Relaxed crystal structures

ScSn2 (I41/amd), relaxed in r2SCAN:
{"group": "I4_1/amd", "origin": 2, "cell": {"a": 4.247, "c": 31.619}, "sites": [["Sc", "8e", 0, 0.25, 0.3014], ["Sn", "8e", 0, 0.25, 0.1249], ["Sn", "8e", 0, 0.25, 0.7821]]}

LaPb2 (I41/amd), relaxed in r2SCAN:
{"group": "I4_1/amd", "origin": 2, "cell": {"a": 4.807, "c": 32.344}, "sites": [["La", "8e", 0, 0.25, 0.3015], ["Pb", "8e", 0, 0.25, 0.1244], ["Pb", "8e", 0, 0.25, 0.7856]]}

ScIn2 (I41/amd), relaxed in r2SCAN:
{"group": "I4_1/amd", "origin": 2, "cell": {"a": 4.429, "c": 27.678}, "sites": [["Sc", "8e", 0, 0.25, 0.297], ["In", "8e", 0, 0.25, 0.1234], ["In", "8e", 0, 0.25, 0.7868]]}

Sc2In4N (Amm2), relaxed in r2SCAN:
{"group": "Amm2", "cell": {"a": 4.758, "b": 4.319, "c": 13.834}, "sites": [["Sc", "2a", 0, 0, 0.165], ["Sc", "2a", 0, 0, 0.8426], ["In", "2b", 0.5, 0, 0.6701], ["In", "2b", 0.5, 0, 0.3302], ["In", "2b", 0.5, 0, 0.007], ["In", "2a", 0, 0, 0.4969], ["N", "2a", 0, 0, 0.6942]]}

ScInSn (I41/amd), relaxed in PBE:
{"group": "I4_1/amd", "origin": 2, "cell": {"a": 4.386, "c": 29.248}, "sites": [["Sc", "8e", 0, 0.25, 0.298], ["In", "8e", 0, 0.25, 0.1235], ["Sn", "8e", 0, 0.25, 0.7878]]}

VGa2 (I41/amd), relaxed in r2SCAN:
{"group": "I4_1/amd", "origin": 2, "cell": {"a": 3.824, "c": 24.048}, "sites": [["V", "8e", 0, 0.25, 0.3019], ["Ga", "8e", 0, 0.25, 0.125], ["Ga", "8e", 0, 0.25, 0.785]]}

NbZnGa (I41/amd), relaxed in PBE:
{"group": "I4_1/amd", "origin": 2, "cell": {"a": 3.9, "c": 25.08}, "sites": [["Nb", "8e", 0, 0.25, 0.2961], ["Zn", "8e", 0, 0.25, 0.1247], ["Ga", "8e", 0, 0.25, 0.7902]]}

CaPb2 (I41/amd), relaxed in r2SCAN:
{"group": "I4_1/amd", "origin": 2, "cell": {"a": 4.805, "c": 30.969}, "sites": [["Ca", "8e", 0, 0.25, 0.2977], ["Pb", "8e", 0, 0.25, 0.1237], ["Pb", "8e", 0, 0.25, 0.7878]]}

NbGa2 (Cmcm), relaxed in r2SCAN:
{"group": "Cmcm", "cell": {"a": 3.793, "b": 13.727, "c": 3.733}, "sites": [["Nb", "4c", 0, 0.0915, 0.25], ["Ga", "4c", 0, 0.7524, 0.25], ["Ga", "4c", 0, 0.4316, 0.25]]}
